Relaxed structures: Mg3Hf on amorphous SiO2

The learned potential PET-MAD made the oxide and the electrode by melting and quenching. DFT then relaxed the atoms toward forces of 0.1 eV/Å.

A periodic stack of oxide and electrode (Hf13Mg40O68Si34), relaxed in r2SCAN:
155
Lattice="10.5 0 0 0 10.5 0 0 0 27.152" pbc="T T T"
O 7.29 7.253 0.258
O 5.773 5.046 0.419
Si 3.807 8.197 0.492
Si 5.643 3.51 0.915
O 7.607 9.801 1.036
O 7.144 2.948 1.101
O 9.802 3.58 1.115
Si 6.242 6.418 1.149
Si 0.651 4.49 1.157
O 4.928 7.354 1.312
O 2.007 3.654 1.438
O 3.196 9.298 1.487
Si 8.547 2.919 1.906
O 2.988 1.361 2.128
O 8.912 1.368 2.17
O 4.635 3.47 2.193
O 0.423 5.594 2.317
Si 3.1 2.945 2.388
Si 8.276 10.394 2.378
O 7.019 6.005 2.517
Si 2.888 10.343 2.66
O 9.436 9.351 2.781
O 1.412 10.054 3.219
O 8.235 3.727 3.283
O 7.19 0.012 3.574
Si 7.748 5.209 3.735
Si 0.193 6.108 3.829
Si 0.186 9.2 3.788
O 2.752 3.326 3.916
O 0.584 7.661 3.925
O 3.948 10.188 3.868
O 9.117 5.943 4.231
O 5.203 7.357 4.577
O 0.412 1.788 4.845
O 1.258 5.355 4.792
O 6.608 5.09 4.902
Si 2.499 4.38 5.111
Si 7.015 0.159 5.178
O 10.243 9.767 5.249
Si 4.144 0.146 5.403
O 3.903 5.138 5.42
Si 5.311 5.926 5.395
O 5.594 0.912 5.479
Si 9.933 0.779 5.727
O 8.326 0.952 5.774
O 6.873 9.149 5.808
O 2.849 0.969 5.898
Si 5.523 8.253 5.933
Si 1.54 1.901 6.077
O 2.018 3.419 6.345
O 4.306 9.272 6.281
O 5.625 6.821 6.813
O 0.348 1.207 7.086
Mg 4.299 3.081 8.75
Mg 5.602 6.096 8.827
Mg 0.223 1.759 9.09
Mg 3.581 10.358 9.373
Mg 7.285 3.364 9.742
Mg 1.926 4.847 10.053
Mg 3.252 7.552 10.209
Mg 0.86 9.862 10.842
Mg 5.947 8.673 10.897
Hf 2.486 2.006 11.012
Mg 5.458 1.324 11.082
Mg 7.563 6.018 11.22
Mg 8.509 0.916 11.321
Mg 4.644 4.455 11.43
Mg 10.07 3.331 11.556
Mg 1.329 7.172 12.408
Hf 3.38 9.955 12.484
Hf 7.005 3.364 12.995
Mg 4.261 6.967 12.975
Mg 2.123 4.296 13.181
Mg 9.27 9.119 13.174
Hf 1.019 1.186 13.312
Mg 9.664 5.369 13.451
Mg 6.35 10.329 13.518
Mg 4.067 2.312 13.588
Mg 7.205 7.036 14.024
Hf 8.942 1.705 14.361
Mg 1.29 9.048 14.671
Hf 5.172 4.902 15.087
Hf 2.361 6.333 15.45
Mg 4.763 8.365 15.456
Mg 3.257 0.446 15.582
Mg 0.407 3.71 15.642
Hf 6.146 1.932 15.729
Hf 7.968 4.216 15.688
Mg 9.875 6.982 15.803
Mg 7.953 9.652 16.005
Mg 0.437 0.736 16.451
Hf 3.139 3.648 16.699
Mg 7.046 6.81 17.031
Mg 8.436 1.848 17.642
Mg 2.08 8.652 17.624
Hf 4.097 6.268 17.841
Hf 5.967 3.88 17.962
Hf 1.178 5.62 18.033
Mg 4.294 1.296 18.268
Mg 5.621 9.103 18.319
Mg 9.35 8.172 18.439
Mg 0.779 2.64 18.698
Mg 8.875 4.821 18.656
O 0.582 9.02 18.984
Mg 3.418 4.041 19.603
Mg 6.297 6.468 19.823
Si 0.87 9.04 20.542
Mg 3.101 6.919 20.56
Si 0.057 6.158 20.664
O 1.311 2.369 20.93
O 2.07 10.158 20.884
O 1.186 7.536 21.155
O 10.044 9.503 21.379
Si 1.923 1.027 21.729
O 0.797 5.031 21.699
O 9.17 6.435 21.716
O 9.573 2.962 22.021
Si 0.587 3.478 21.981
O 6.735 7.308 22.443
O 3.239 1.658 22.46
O 6.978 2.665 22.494
O 3.899 6.894 22.585
Si 10.043 10.225 22.814
O 8.673 0.568 22.899
O 0.839 0.689 22.893
Si 8.488 2.148 22.881
Si 8.115 6.474 22.917
O 3.788 4.26 23.07
Si 5.347 7.463 23.274
O 1.374 3.259 23.398
O 7.445 5.095 23.431
Si 2.943 2.91 23.48
Si 3.794 5.703 23.802
O 5.154 8.955 23.835
Si 7.065 3.608 23.853
O 10.168 9.279 24.081
O 8.719 7.137 24.272
O 8.413 2.825 24.393
O 5.186 6.304 24.449
O 5.813 3.384 24.824
O 2.654 5.697 24.922
O 3.363 2.481 24.968
Si 9.825 8.041 25.022
O 5.293 0.725 25.144
O 0.699 7.275 25.301
Si 5.421 9.632 25.288
Si 4.872 2.236 25.48
O 6.923 9.276 25.729
Si 1.732 6.35 26.09
O 4.407 9 26.373
O 9.289 8.577 26.456
O 0.898 5.226 26.894
Si 7.776 8.73 26.981
O 4.9 2.51 27.052
O 2.652 7.191 27.122

A periodic stack of oxide and electrode (Hf13Mg40O68Si34), relaxed in r2SCAN:
155
Lattice="10.5 0 0 0 10.5 0 0 0 27.8204" pbc="T T T"
O 4.692 1.867 0.055
Si 9.195 8.035 0.949
O 7.792 8.848 0.862
O 2.69 0.671 1.149
Si 6.277 9.327 1.119
O 10.221 9.124 1.52
Si 5.271 1.766 1.557
O 6.073 0.365 1.709
O 9.356 6.788 2.014
O 5.917 3.201 2.063
O 5.748 8.206 2.131
O 0.539 0.862 2.316
Si 2.121 1.255 2.6
O 3.984 2.089 2.655
O 3.696 4.864 2.685
Si 10.138 10.145 2.745
O 1.421 6.395 2.773
Si 4.638 3.608 3.052
Si 10.354 6.136 3.147
O 8.643 0.172 3.178
O 1.65 2.727 3.217
O 10.188 4.533 3.171
Si 2.833 6.039 3.484
O 3.696 7.4 3.45
Si 5.236 7.829 3.58
O 2.591 0.194 3.773
Si 0.318 3.29 4.005
O 0.2 9.434 4.107
O 9.475 2.392 4.264
O 6.066 6.639 4.324
Si 8.5 1.123 4.505
O 5.455 9.139 4.513
O 5.095 3.73 4.572
O 10.06 6.645 4.673
O 6.925 1.369 4.842
O 2.628 5.611 5.019
Si 2.891 0.171 5.346
O 0.956 3.68 5.448
O 4.123 1.246 5.513
Si 0.015 9.917 5.635
O 9.193 0.34 5.77
Si 6.437 6.627 5.92
Si 5.723 1.269 5.965
O 1.381 0.268 6.11
O 7.954 7.102 6.096
Si 5.075 9.116 6.101
O 3.463 9.337 6.092
Si 5.107 3.931 6.181
Si 9.575 7.082 6.16
Si 1.998 4.708 6.279
O 6.061 5.184 6.521
O 10.237 8.58 6.506
O 3.573 3.979 6.738
O 5.489 7.697 6.71
O 5.832 2.626 6.832
O 5.88 10.362 6.771
O 10.014 6.36 7.51
Mg 0.128 4.729 8.404
Mg 1.346 0.802 8.472
Mg 2.932 3.479 8.663
Mg 0.023 7.939 8.818
Mg 8.798 0.319 9.666
Mg 8.086 3.335 9.895
Mg 3.025 8.595 9.951
Mg 6.025 9.142 10.328
Mg 7.183 6.211 10.434
Mg 2.246 5.76 10.607
Hf 0.42 2.644 10.852
Hf 3.075 1.523 10.966
Mg 4.972 4.151 11.079
Hf 0.754 10.134 11.214
Mg 6.131 1.406 11.396
Mg 8.777 8.452 11.5
Mg 9.905 5.612 11.769
Hf 4.836 7.121 12.167
Hf 8.942 1.107 12.567
Hf 3.754 9.854 12.717
Mg 7.509 3.812 12.762
Mg 2.541 4.057 12.968
Mg 1.666 7.569 13.17
Hf 6.519 9.44 13.346
Hf 1.31 1.112 13.556
Hf 7.502 6.717 13.639
Mg 4.589 2.015 13.753
Mg 10.375 3.705 14.112
Mg 9.588 9.265 14.283
Mg 5.113 4.836 14.373
Mg 4.59 7.75 14.966
Mg 7.216 1.391 15.178
Mg 10.075 6.643 15.532
Mg 7.977 4.362 15.662
Mg 2.459 5.658 15.69
Mg 1.792 9.494 15.84
Mg 4.618 0.008 15.902
Hf 2.327 2.497 15.945
Hf 10.029 1.457 16.116
Mg 7.272 8.418 16.231
Mg 5.786 5.692 17.136
Mg 5.338 2.699 17.244
Hf 0.258 4.027 17.398
Mg 9.854 9.243 17.741
Mg 3.988 7.967 17.894
Mg 8.547 6.169 18.08
Hf 8.303 2.96 18.222
Mg 3.111 4.478 18.408
Mg 1.088 6.812 18.409
Mg 7.08 0.114 18.535
Mg 0.542 1.474 18.956
Mg 6.384 4.584 19.984
Mg 9.924 4.465 20.19
Si 0.15 9.156 20.414
O 7.445 10.306 20.373
O 0.385 0.379 20.803
O 6.875 7.824 21.138
O 1.548 8.638 21.186
O 9.39 8.777 21.431
Si 7.799 9.202 21.427
O 5.199 5.766 21.741
O 2.619 6.293 21.71
O 4.237 8.266 21.678
Si 5.591 7.388 21.987
Si 2.667 7.897 22.028
O 0.943 2.515 22.139
Si 0.452 0.965 22.319
O 3.218 3.873 22.375
Si 3.743 5.395 22.456
O 7.419 9.571 22.998
Si 1.814 3.48 23.109
O 9.633 0.801 23.308
O 1.375 0.135 23.423
O 0.936 4.804 23.522
O 5.949 7.52 23.565
O 2.453 8.025 23.644
O 3.859 5.859 24.014
Si 6.761 8.765 24.223
Si 0.098 0.124 24.493
O 2.154 2.71 24.48
Si 3.041 7.042 24.8
Si 0.614 5.379 25.035
O 9.88 6.437 24.991
O 10.243 9.181 25.131
O 5.687 9.666 25.056
O 7.864 8.161 25.254
O 1.866 6.252 25.595
Si 9.401 7.864 25.645
O 0.283 1.252 25.663
Si 1.22 2.581 25.802
O 0.42 4.011 25.935
O 3.876 7.921 25.864
Si 4.603 9.331 26.217
O 3.486 0.004 26.45
O 2.226 2.33 27.029
O 9.566 7.642 27.247
Si 3.24 1.185 27.543
O 5.415 9.197 27.6
